Relaxed structures: Cmcm La3TaO7(110) on F-43m BeTe(111)A

2 cells of La3TaO7(110) on 8 of BeTe(111)A, with [001] along [10-1]; the film is strained by +3.0% and +2.6% in the plane and −2.2% along its normal. The learned potential PET-MAD placed the film on the substrate, for up to three pairs of terminations. DFT then relaxed up to 6 Å on each side of the interface, with the rest of the substrate held and the rest of the film rigid, and the same atoms of each slab alone.

The strained slab of Cmcm La3TaO7(110) alone (36 La, 84 O and 12 Ta atoms), relaxed in r2SCAN+rVV10:
132
Lattice="7.983 0 0 0 13.827 0 0 0 33.6" pbc="T T F"
O 2.296 3.747 6.486
O 2.293 10.663 6.488
La 1.622 1.856 7.441
La 1.62 8.771 7.442
La 3.479 4.807 7.884
La 3.484 11.718 7.883
O 2.245 6.648 8.182
O 2.252 13.562 8.18
O 3.306 2.642 8.838
O 3.307 9.554 8.836
O 0.115 2.211 9.035
O 0.108 9.127 9.033
O 3.502 4.892 10.354
O 3.501 11.806 10.353
O 5.707 3.289 10.472
La 1.638 6.831 10.54
O 5.706 10.203 10.473
La 1.64 13.743 10.538
O 7.967 4.845 10.602
O 7.966 11.759 10.601
Ta 3.683 2.881 10.787
Ta 7.589 2.937 10.769
La 5.754 6.102 10.823
Ta 3.682 9.794 10.786
Ta 7.588 9.851 10.768
La 5.753 13.018 10.823
O 3.968 0.942 11.065
O 3.968 7.856 11.065
O 7.431 0.865 11.241
O 1.759 2.679 11.169
O 7.431 7.778 11.241
O 1.757 9.591 11.166
O 7.485 3.08 12.734
O 3.937 3.191 12.7
O 7.484 9.994 12.734
O 3.935 10.105 12.699
O 1.76 6.482 12.798
O 1.76 13.395 12.796
O 5.665 6.19 12.991
O 5.665 13.103 12.991
La 1.697 4.122 13.321
La 1.697 11.035 13.321
La 3.697 0.675 13.751
La 7.69 0.668 13.755
La 3.697 7.588 13.751
La 7.69 7.582 13.755
La 5.693 4.138 14.184
La 5.693 11.052 14.184
O 1.705 2.011 14.38
O 1.705 8.924 14.38
O 5.703 1.813 14.664
O 5.703 8.726 14.664
O 3.456 5.085 14.869
O 7.912 5.076 14.868
O 3.456 11.998 14.869
O 7.912 11.989 14.868
O 3.484 0.478 16.441
O 7.93 0.472 16.436
O 3.484 7.392 16.441
O 7.93 7.385 16.436
O 5.693 5.651 16.456
O 5.693 12.564 16.456
La 1.702 2.4 16.665
La 1.702 9.314 16.665
Ta 3.698 5.426 16.805
Ta 7.69 5.425 16.805
Ta 3.698 12.339 16.805
Ta 7.69 12.338 16.805
La 5.697 1.538 16.945
La 5.697 8.452 16.945
O 1.7 5.185 17.148
O 1.7 12.098 17.148
O 3.915 3.46 17.163
O 7.449 3.465 17.169
O 3.915 10.373 17.163
O 7.449 10.379 17.169
O 3.933 5.765 18.741
O 7.463 5.784 18.739
O 3.933 12.679 18.741
O 7.463 12.697 18.739
O 1.698 2.125 18.947
O 1.698 9.038 18.947
O 5.692 1.928 19.23
O 5.692 8.841 19.23
La 1.697 6.716 19.428
La 1.697 13.629 19.428
La 3.697 3.269 19.858
La 7.69 3.263 19.862
La 3.697 10.182 19.858
La 7.69 10.176 19.862
La 5.693 6.732 20.291
La 5.693 13.646 20.291
O 1.705 4.605 20.488
O 1.705 11.519 20.488
O 5.761 4.369 20.825
O 5.761 11.283 20.825
O 7.935 0.729 20.909
O 3.499 0.855 20.871
O 7.935 7.643 20.909
O 3.499 7.768 20.871
O 5.757 1.246 22.427
O 3.432 3.081 22.365
O 5.757 8.16 22.427
O 3.432 9.995 22.365
O 0.004 2.995 22.516
O 0.004 9.908 22.516
La 1.759 4.768 22.709
La 1.759 11.681 22.709
Ta 3.6 0.989 22.834
Ta 7.675 1.051 22.824
Ta 3.6 7.903 22.834
Ta 7.675 7.964 22.824
O 3.982 6 22.989
O 3.982 12.913 22.989
O 1.724 0.602 23.113
La 5.626 4.035 23.076
O 1.724 7.515 23.113
La 5.626 10.949 23.076
O 7.513 5.943 23.237
O 7.513 12.857 23.237
O 4.107 1.709 24.564
O 4.107 8.623 24.564
O 7.313 1.294 24.751
O 7.313 8.207 24.751
O 6.255 4.192 25.43
O 6.255 11.106 25.43
La 7.488 6.025 25.743
La 7.488 12.939 25.743
La 5.612 2.059 26.145
La 5.612 8.972 26.145
O 6.284 0.192 27.083
O 6.284 7.106 27.083
